Relaxed surfaces of Nb3N2 (Immm)

Miller indices refer to the conventional cell with roughly a = 3.1 Å, b = 9.3 Å, c = 4.3 Å. A slab's termination, or an adsorbate's site, needn't be the most stable one. Unless it was free, the lattice is the bulk crystal's, which may come from another functional.

A (130) slab (12 N and 18 Nb atoms), relaxed in r2SCAN+rVV10:
30
Lattice="4.3913 0 0 -2.1957 6.4805 0 0 0 25.6542" pbc="T T F"
N 2.196 2.223 7.164
N 2.196 6.433 7.338
Nb 0 2.109 7.431
Nb 2.196 0.118 7.569
Nb 2.196 4.266 7.557
Nb 0 4.147 9.532
Nb 0 0.097 9.598
Nb 2.196 2.139 9.554
N 2.196 4.383 9.585
N 0 6.372 9.596
Nb 2.196 0.001 11.713
Nb 0 2.148 11.716
N 2.196 2.17 11.739
N 0 4.317 11.729
Nb 2.196 4.342 11.777
N 2.196 0.021 13.926
N 0 2.168 13.915
Nb 2.196 2.19 13.938
Nb 0 4.337 13.941
Nb 2.196 6.477 13.877
Nb 2.196 0.191 16.122
Nb 0 2.199 16.1
Nb 2.196 4.241 16.056
N 0 4.446 16.058
N 2.196 6.435 16.069
Nb 0 0.072 18.097
Nb 0 4.22 18.086
Nb 2.196 2.229 18.223
N 2.196 4.385 18.316
N 0 2.115 18.49

A (001) slab (12 N and 18 Nb atoms), relaxed in r2SCAN+rVV10:
30
Lattice="3.0424 0 0 0 9.2023 0 0 0 25.7584" pbc="T T F"
N 0 3.052 7.247
N 0 6.151 7.247
Nb 1.521 1.563 7.521
Nb 1.521 4.601 7.452
Nb 1.521 7.639 7.521
Nb 0 0 9.631
N 1.521 1.559 9.571
Nb 0 3.138 9.579
Nb 0 6.064 9.579
N 1.521 7.644 9.571
Nb 1.521 1.466 11.791
N 0 3.036 11.778
Nb 1.521 4.601 11.774
N 0 6.167 11.778
Nb 1.521 7.736 11.791
Nb 0 0 13.984
N 1.521 1.565 13.98
Nb 0 3.135 13.967
Nb 0 6.067 13.967
N 1.521 7.637 13.98
Nb 1.521 4.601 16.128
Nb 1.521 1.463 16.179
N 0 3.043 16.187
N 0 6.16 16.187
Nb 1.521 7.74 16.179
Nb 0 3.038 18.238
Nb 0 6.164 18.238
Nb 0 0 18.306
N 1.521 1.55 18.511
N 1.521 7.653 18.511

A (011) slab (8 N and 12 Nb atoms), relaxed in r2SCAN+rVV10:
20
Lattice="3.0424 0 0 1.5212 5.0982 0 0 0 29.3569" pbc="T T F"
Nb 3.042 3.559 7.659
N 1.521 2.202 7.914
Nb 3.042 0.945 8.722
N 3.042 4.636 9.414
Nb 1.521 3.222 10.11
Nb 1.521 0.567 11.344
N 1.521 4.246 12.024
Nb 3.042 2.829 12.697
N 1.521 1.429 13.367
Nb 3.042 0.011 14.043
Nb 1.521 2.456 15.314
N 3.042 1.038 15.99
Nb 3.042 4.736 16.66
N 1.521 3.319 17.333
Nb 3.042 1.9 18.013
Nb 1.521 4.343 19.247
N 3.042 2.929 19.943
Nb 1.521 1.521 20.635
N 3.042 0.265 21.443
Nb 3.042 4.006 21.698

A (013) slab (16 N and 24 Nb atoms), relaxed in r2SCAN+rVV10:
40
Lattice="3.0424 0 0 1.5212 13.977 0 0 0 25.8794" pbc="T T F"
N 1.521 1.615 7.419
Nb 3.042 3.047 7.672
Nb 3.042 0.158 7.902
N 3.042 12.623 7.919
Nb 1.521 11.254 8.517
N 3.042 6.81 8.924
Nb 1.521 8.248 8.986
Nb 1.521 5.35 9.27
N 3.042 3.757 9.594
Nb 1.521 2.15 9.776
Nb 3.042 13.185 10.26
N 1.521 11.616 10.527
Nb 3.042 10.081 10.859
N 1.521 8.554 11.044
Nb 3.042 7.022 11.319
Nb 3.042 4.156 11.702
N 1.521 2.612 11.953
Nb 3.042 1.059 12.129
N 3.042 13.485 12.43
Nb 1.521 11.925 12.685
Nb 1.521 9.011 13.195
N 3.042 7.45 13.449
Nb 1.521 5.9 13.75
N 3.042 4.346 13.926
Nb 1.521 2.802 14.178
Nb 3.042 13.914 14.56
N 1.521 12.381 14.836
Nb 3.042 10.854 15.021
N 1.521 9.319 15.352
Nb 3.042 7.75 15.619
Nb 3.042 4.808 16.104
N 1.521 3.201 16.285
Nb 3.042 1.608 16.609
Nb 1.521 12.687 16.894
N 1.521 0.149 16.956
Nb 1.521 9.681 17.363
Nb 1.521 6.801 17.977
N 3.042 8.313 17.96
Nb 1.521 3.912 18.208
N 3.042 5.344 18.46

A (123) slab (18 N and 27 Nb atoms), relaxed in r2SCAN+rVV10:
45
Lattice="5.3203 0 0 -0.8984 9.1123 0 0 0 25.7403" pbc="T T F"
N 3.659 4.029 7.538
Nb 4.32 2.173 7.559
N 1.75 7.717 7.917
Nb 2.689 5.891 7.974
Nb 1.941 0.428 8.245
Nb -0.087 4.621 8.819
N 4.409 6.552 8.834
Nb 3.509 8.476 9.073
N 3.501 1.413 9.266
Nb 2.539 3.403 9.43
Nb 0.857 7.178 9.904
N 0.907 0.063 10.081
Nb -0.007 2.002 10.291
N 4.364 3.979 10.587
Nb 3.404 5.943 10.775
Nb 2.689 0.688 11.162
N 1.749 2.655 11.363
Nb 0.846 4.638 11.666
N -0.099 6.573 11.82
Nb 4.335 8.539 11.991
Nb 3.532 3.311 12.462
N 2.615 5.281 12.711
Nb 1.703 7.257 12.87
N 1.69 0.12 13.029
Nb 0.773 2.09 13.278
Nb 4.392 5.976 13.749
N 3.506 7.941 13.92
Nb 3.459 0.764 14.074
N 2.556 2.747 14.377
Nb 1.617 4.714 14.578
Nb 0.003 8.571 14.965
N -0.059 1.423 15.153
Nb 4.312 3.4 15.449
N 3.398 5.339 15.659
Nb 2.55 7.336 15.836
Nb 1.766 1.998 16.311
N 0.804 3.989 16.474
Nb -0.102 6.038 16.667
Nb 4.392 0.781 16.922
N 4.318 7.962 16.906
Nb 2.365 4.974 17.495
N 1.657 6.797 17.824
Nb 0.718 8.623 17.767
N 0.646 1.373 18.203
Nb -0.014 3.229 18.181

A (053) slab (20 N and 30 Nb atoms), relaxed in r2SCAN+rVV10 with the first 21 atoms held:
50
Lattice="3.0424 0 0 1.5212 17.6369 0 0 0 27.8289" pbc="T T F"
Nb 1.521 9.068 11.623
N 1.521 5.312 11.805
Nb 1.521 1.574 11.972
Nb 3.042 11.594 12.42
N 3.042 7.856 12.587
Nb 3.042 4.1 12.769
N 3.042 0.344 12.951
Nb 1.521 14.243 13.118
Nb 1.521 6.626 13.565
N 1.521 2.889 13.732
Nb 3.042 16.769 13.914
N 3.042 13.013 14.097
Nb 3.042 9.275 14.264
Nb 3.042 1.659 14.711
N 1.521 15.558 14.878
Nb 1.521 11.801 15.06
N 1.521 8.045 15.242
Nb 1.521 4.308 15.409
Nb 3.042 14.328 15.856
N 3.042 10.59 16.024
Nb 3.042 6.834 16.206
Nb 3.042 3.865 7.8
N 1.521 2.53 8.258
Nb 3.042 16.379 8.832
N 3.042 5.309 9.149
Nb 3.042 1.426 9.31
N 1.521 15.102 9.384
Nb 1.521 11.383 10.001
Nb 1.521 4.005 10.086
N 1.521 0.206 10.286
N 3.042 10.101 10.541
Nb 3.042 14.062 10.456
Nb 3.042 6.394 10.826
Nb 1.521 16.599 11.267
N 1.521 12.84 11.45
N 3.042 3.078 16.387
Nb 1.521 16.967 16.532
Nb 1.521 9.339 16.994
N 1.521 5.773 17.276
Nb 1.521 1.856 17.367
N 3.042 15.72 17.528
Nb 3.042 11.991 17.677
Nb 3.042 4.528 17.853
N 3.042 0.816 18.434
Nb 1.521 14.495 18.544
N 1.521 10.774 18.661
Nb 3.042 17.17 18.972
Nb 3.042 9.606 19.444
N 3.042 13.444 19.608
Nb 1.521 12.156 20.181

A (103) slab (32 N and 48 Nb atoms), relaxed in r2SCAN+rVV10:
80
Lattice="9.2023 0 0 0 10.1285 0 0 0 25.3324" pbc="T T F"
Nb 2.884 3.589 7.624
Nb 6.319 3.589 7.624
Nb 4.601 8.603 7.626
N 1.581 2.178 8.019
N 7.622 2.178 8.019
N 3.065 7.41 7.971
N 6.138 7.41 7.971
Nb 4.601 5.948 8.688
Nb 1.735 6.114 8.682
Nb 7.467 6.114 8.682
Nb 3.078 0.907 8.847
Nb 6.125 0.907 8.847
Nb 0 1.042 8.766
N 1.529 9.705 9.33
N 7.673 9.705 9.33
N 3.015 4.607 9.408
N 6.187 4.607 9.408
Nb 4.601 3.267 9.987
Nb 3.079 8.366 10.007
Nb 6.123 8.366 10.007
Nb 1.457 3.199 10.05
Nb 7.746 3.199 10.05
Nb 0 8.419 10.062
N 1.529 6.946 10.633
N 7.673 6.946 10.633
N 3.064 1.885 10.718
N 6.138 1.885 10.718
Nb 0 5.58 11.342
Nb 3.129 5.626 11.326
Nb 6.073 5.626 11.326
Nb 1.464 0.544 11.371
Nb 4.601 0.491 11.388
Nb 7.738 0.544 11.371
N 1.578 4.233 12.002
N 7.624 4.233 12.002
N 3.025 9.278 11.987
N 6.177 9.278 11.987
Nb 1.465 7.917 12.645
Nb 7.737 7.917 12.645
Nb 0 2.88 12.663
Nb 3.136 2.859 12.688
Nb 6.066 2.859 12.688
Nb 4.601 7.896 12.669
N 1.576 1.498 13.346
N 7.626 1.498 13.346
N 3.023 6.543 13.33
N 6.179 6.543 13.33
Nb 0 0.156 13.945
Nb 3.137 0.103 13.961
Nb 6.065 0.103 13.961
Nb 1.472 5.15 14.007
Nb 4.601 5.196 13.991
Nb 7.731 5.15 14.007
N 1.537 8.891 14.614
N 7.665 8.891 14.614
N 3.072 3.83 14.699
N 6.13 3.83 14.699
Nb 1.522 2.41 15.325
Nb 4.601 2.357 15.27
Nb 7.68 2.41 15.325
Nb 0 7.509 15.345
Nb 3.144 7.577 15.282
Nb 6.058 7.577 15.282
N 1.586 6.169 15.924
N 7.616 6.169 15.924
N 3.072 1.071 16.002
N 6.13 1.071 16.002
Nb 1.524 9.869 16.485
Nb 7.679 9.869 16.485
Nb 2.866 4.662 16.65
Nb 6.336 4.662 16.65
Nb 0 4.828 16.644
Nb 4.601 9.734 16.566
N 3.021 8.598 17.313
N 6.182 8.598 17.313
N 1.536 3.366 17.361
N 7.666 3.366 17.361
Nb 0 2.173 17.706
Nb 1.718 7.187 17.708
Nb 7.485 7.187 17.708

A (251) slab (20 N and 30 Nb atoms), relaxed in r2SCAN+rVV10:
50
Lattice="6.8423 0 0 1.9949 7.9306 0 0 0 25.6663" pbc="T T F"
Nb 3.461 4.714 7.56
N 5.397 5.424 7.565
N 2.56 6.622 7.685
Nb 7.461 5.874 7.898
Nb 4.564 7.223 8.318
Nb 6.814 0.591 8.554
N 2.007 1.296 8.606
N 6.086 2.558 8.863
Nb 4.049 1.968 8.955
Nb 1.258 3.172 9.253
Nb 5.388 4.519 9.582
N 7.435 5.225 9.787
Nb 2.712 5.906 9.956
N 4.809 6.618 10.239
Nb 6.9 7.319 10.35
Nb 1.936 0.652 10.788
N 4.012 1.318 10.917
Nb 6.127 1.958 11.114
N 1.372 2.702 11.317
Nb 3.453 3.385 11.454
Nb 7.442 4.656 11.875
N 2.66 5.323 12.089
Nb 4.725 6.003 12.255
N 6.773 6.676 12.433
Nb 1.97 7.322 12.627
Nb 4.083 0.755 13.039
N 6.122 1.4 13.233
Nb 1.328 2.074 13.411
N 3.393 2.754 13.577
Nb 5.453 3.421 13.792
Nb 2.601 4.692 14.212
N 4.681 5.375 14.349
Nb 6.768 6.119 14.552
N 2.042 6.758 14.749
Nb 4.117 7.425 14.878
Nb 5.996 0.758 15.317
N 1.244 1.459 15.427
Nb 3.341 2.171 15.71
N 5.46 2.852 15.88
Nb 7.507 3.558 16.085
Nb 4.795 4.905 16.413
Nb 2.004 6.109 16.712
N 6.81 5.519 16.803
N 4.046 6.781 17.06
Nb 6.082 7.486 17.112
Nb 1.489 0.854 17.348
Nb 5.434 2.203 17.768
N 3.493 1.455 17.981
N 7.499 2.653 18.101
Nb 2.592 3.363 18.106

A (152) slab (18 N and 27 Nb atoms), relaxed in r2SCAN+rVV10:
45
Lattice="6.8423 0 0 -2.6491 7.0207 0 0 0 26.7962" pbc="T T F"
Nb 1.493 4.47 7.704
N 3.443 3.876 7.847
Nb 5.364 3.629 8.412
N 0.57 2.853 8.54
N 1.515 6.034 8.94
Nb -0.508 6.426 8.886
Nb 2.586 2.361 9.117
Nb 3.437 5.401 9.545
Nb 0.019 1.415 9.963
N -1.32 4.867 10.046
Nb 0.743 4.267 10.414
N 2.014 0.766 10.453
Nb 4.111 0.191 10.769
Nb 4.715 3.173 11.216
N 3.505 6.748 11.259
N -0.032 2.653 11.691
Nb -1.294 6.177 11.751
Nb 2.059 2.108 12.095
N 4.128 1.541 12.53
Nb 2.782 5.056 12.504
N 4.833 4.496 12.968
Nb 6.204 1.033 13.053
Nb 0.05 3.974 13.398
Nb 0.739 6.916 13.744
N 2.11 3.452 13.829
Nb 4.161 2.892 14.293
N 2.816 6.407 14.266
Nb -1.959 5.84 14.701
Nb 1.395 1.771 15.045
N 0.132 5.296 15.105
N 3.438 1.201 15.537
Nb 2.228 4.775 15.581
Nb 5.482 0.737 16.027
N 0.736 0.162 16.343
Nb -0.642 3.681 16.382
N 1.421 3.082 16.75
Nb 0.082 6.533 16.834
Nb 3.506 2.548 17.251
Nb 4.358 5.588 17.679
Nb 0.609 1.523 17.911
N 5.428 1.914 17.857
N -0.469 5.095 18.257
Nb 1.579 4.319 18.384
N 3.501 4.072 18.949
Nb 5.45 3.478 19.092

A (021) slab (14 N and 21 Nb atoms), relaxed in r2SCAN+rVV10 with the first 16 atoms held:
35
Lattice="3.0424 0 0 0 12.7208 0 0 0 27.0298" pbc="T T F"
Nb 1.521 9.392 11.132
N 1.521 5.668 11.652
Nb 0 11.98 11.698
Nb 1.521 1.96 12.155
N 0 8.272 12.201
Nb 0 4.548 12.721
N 0 0.823 13.24
Nb 1.521 7.135 13.286
Nb 0 9.837 13.743
N 1.521 3.428 13.789
Nb 1.521 12.424 14.309
N 1.521 8.7 14.829
Nb 0 2.291 14.875
Nb 1.521 4.992 15.332
N 0 11.304 15.378
Nb 0 7.58 15.897
Nb 0 3.847 7.801
N 1.521 2.561 8.378
N 0 5.413 9.011
Nb 1.521 11.558 9.31
Nb 0 1.556 9.524
N 0 10.326 9.961
Nb 1.521 4.202 10.063
N 1.521 0.427 10.617
Nb 0 6.654 10.577
N 0 3.843 16.43
Nb 1.521 10.145 16.458
Nb 0 0.129 16.898
N 1.521 6.618 17.058
Nb 1.521 2.704 17.534
Nb 0 5.42 17.738
N 1.521 11.726 17.985
N 0 1.759 18.693
Nb 0 10.631 18.869
Nb 1.521 0.521 19.368

A (101) slab (24 N and 36 Nb atoms), relaxed in r2SCAN+rVV10:
60
Lattice="5.3423 0 0 0 9.2023 0 0 0 29.7849" pbc="T T F"
Nb 1.9 3.105 7.614
Nb 1.9 6.097 7.614
Nb 4.548 4.601 7.653
N 0.031 2.976 8.505
N 0.031 6.226 8.505
N 2.607 1.559 8.681
N 2.607 7.643 8.681
Nb 3.398 0 9.8
Nb 0.838 1.617 9.915
Nb 3.58 3.102 9.863
Nb 0.986 4.601 9.895
Nb 3.58 6.1 9.863
Nb 0.838 7.585 9.915
N 4.378 1.513 11.105
N 4.378 7.689 11.105
N 1.763 3.013 11.174
N 1.763 6.19 11.174
Nb 5.235 0 12.391
Nb 2.629 1.448 12.427
Nb 5.25 3.095 12.389
Nb 2.581 4.601 12.371
Nb 5.25 6.107 12.389
Nb 2.629 7.754 12.427
N 0.796 1.557 13.647
N 3.466 3.061 13.637
N 3.466 6.142 13.637
N 0.796 7.645 13.647
Nb 1.655 0 14.876
Nb 4.323 1.472 14.884
Nb 1.669 3.13 14.901
Nb 4.337 4.601 14.909
Nb 1.669 6.073 14.901
Nb 4.323 7.731 14.884
N 2.526 1.541 16.148
N 5.196 3.044 16.138
N 5.196 6.158 16.138
N 2.526 7.662 16.148
Nb 3.41 0 17.414
Nb 0.742 1.506 17.396
Nb 3.362 3.153 17.358
Nb 0.757 4.601 17.394
Nb 3.362 6.049 17.358
Nb 0.742 7.696 17.396
N 4.229 1.589 18.611
N 4.229 7.614 18.611
N 1.614 3.088 18.68
N 1.614 6.114 18.68
Nb 5.006 0 19.89
Nb 2.412 1.499 19.922
Nb 5.153 2.984 19.87
Nb 5.153 6.218 19.87
Nb 2.412 7.703 19.922
Nb 2.594 4.601 19.985
N 3.385 3.042 21.104
N 3.385 6.16 21.104
N 0.619 1.625 21.28
N 0.619 7.577 21.28
Nb 1.444 0 22.132
Nb 4.092 1.496 22.171
Nb 4.092 7.706 22.171

A (121) slab (12 N and 18 Nb atoms), relaxed in r2SCAN+rVV10:
30
Lattice="5.3203 0 0 0.9424 5.2585 0 0 0 27.181" pbc="T T F"
Nb 5.234 4.527 7.55
N 2.657 0.435 7.723
Nb 0.968 1.577 8.211
N 4.499 2.845 8.351
Nb 2.738 4.069 8.864
Nb 3.669 1.213 9.497
N 1.838 2.337 9.881
Nb 5.385 3.641 10.272
N 3.55 4.802 10.659
Nb 0.816 0.731 11.011
Nb 2.701 3.077 11.754
N 0.953 4.306 12.166
Nb 3.535 0.233 12.472
N 1.768 1.44 12.854
Nb 5.283 2.63 13.171
Nb 1.878 5.035 14.01
N 4.451 0.966 14.327
Nb 2.683 2.173 14.709
N 0.887 3.359 15.015
Nb 4.46 4.588 15.427
Nb 5.403 1.675 16.17
N 3.611 2.863 16.522
Nb 1.777 4.024 16.909
N 4.381 0.069 17.3
Nb 2.55 1.193 17.684
Nb 4.424 3.596 18.317
N 2.662 4.819 18.83
Nb 5.251 0.829 18.97
N 3.562 1.971 19.458
Nb 1.927 3.137 19.631
